Relaxed structures: Cu2CrSe4

The Cr and Cu atoms of Cu2CrSe4 were arranged in different patterns on the sites that they share. All patterns used one cell of 14 atoms with 6 of these sites, and the atoms and the lattice relaxed.

Cu2CrSe4 (Fmm2), relaxed in rev-vdW-DF2 (VASP):
{"group": "Fmm2", "cell": {"a": 7.634, "b": 7.637, "c": 10.471}, "sites": [["Cr", "4a", 0, 0, 0], ["Cu", "8b", 0.25, 0.25, 0.5], ["Se", "8c", 0, 0.2338, 0.1356], ["Se", "8d", 0.2339, 0, 0.8644]]}

Cu2CrSe4 (C2), spin-polarized, relaxed in rev-vdW-DF2 (VASP):
{"group": "C2", "cell": {"a": 7.559, "b": 10.389, "c": 5.344, "beta": 134.94}, "sites": [["Cr", "2b", 0, 0.5, 0.5], ["Cu", "2a", 0, 0.0001, 0], ["Cu", "2b", 0, 0.9998, 0.5], ["Se", "4c", 0.2221, 0.3664, 0.9699], ["Se", "4c", 0.2224, 0.6337, 0.4745]]}
